Relaxed crystal structures

Ba4CoRe2O12 (R-3m), relaxed in r2SCAN+U:
{"group": "R-3m", "cell": {"a": 5.715, "c": 27.807}, "sites": [["Ba", "6c", 0, 0, 0.131], ["Ba", "6c", 0, 0, 0.2919], ["Co", "3a", 0, 0, 0], ["Re", "6c", 0, 0, 0.4192], ["O", "18h", 0.1562, 0.8438, 0.4541], ["O", "18h", 0.1567, 0.8433, 0.6229]]}

BaCo2O4 (C2), relaxed in r2SCAN+U:
{"group": "C2", "cell": {"a": 8.954, "b": 5.534, "c": 8.84, "beta": 90.27}, "sites": [["Ba", "4c", 0.0045, 0, 0.2516], ["Co", "4c", 0.1689, 0.4668, 0.05], ["Co", "4c", 0.1694, 0.5181, 0.4479], ["O", "2a", 0, 0.2967, 0], ["O", "2b", 0, 0.6942, 0.5], ["O", "4c", 0.1758, 0.7913, 0.0355], ["O", "4c", 0.1793, 0.2441, 0.5616], ["O", "4c", 0.1931, 0.3906, 0.2555]]}

BaCo2O4 (Ama2), relaxed in r2SCAN+U:
{"group": "Ama2", "cell": {"a": 8.775, "b": 8.798, "c": 5.598}, "sites": [["Ba", "4b", 0.25, 0.0134, 0], ["Co", "8c", 0.0506, 0.167, 0.5002], ["O", "4a", 0, 0, 0.6856], ["O", "8c", 0.9534, 0.1727, 0.2138], ["O", "4b", 0.25, 0.1839, 0.3936]]}

BaCo2O4 (Ima2), relaxed in r2SCAN+U:
{"group": "Ima2", "cell": {"a": 8.474, "b": 9.109, "c": 5.526}, "sites": [["Ba", "4b", 0.25, 0.0085, 0], ["Co", "8c", 0.0351, 0.1652, 0.4936], ["O", "4a", 0, 0, 0.6792], ["O", "8c", 0.9628, 0.1798, 0.1815], ["O", "4b", 0.25, 0.1661, 0.4391]]}

BaCo2O4 (Imm2), relaxed in r2SCAN+U:
{"group": "Imm2", "cell": {"a": 8.788, "b": 9.228, "c": 5.437}, "sites": [["Ba", "2a", 0, 0, 0], ["Ba", "2b", 0, 0.5, 0.5503], ["Co", "8e", 0.3008, 0.1736, 0.5296], ["O", "4c", 0.2598, 0, 0.6835], ["O", "8e", 0.2173, 0.1654, 0.2144], ["O", "4d", 0, 0.3071, 0.9133]]}

BaCo2O4 (C2/m), relaxed in r2SCAN+U:
{"group": "C2/m", "cell": {"a": 5.249, "b": 9.643, "c": 8.481, "beta": 90.56}, "sites": [["Ba", "2a", 0, 0, 0], ["Ba", "2c", 0, 0, 0.5], ["Co", "8j", 0.0208, 0.3356, 0.7845], ["O", "4g", 0, 0.3457, 0], ["O", "4i", 0.4093, 0, 0.6996], ["O", "8j", 0.1328, 0.1703, 0.2655]]}
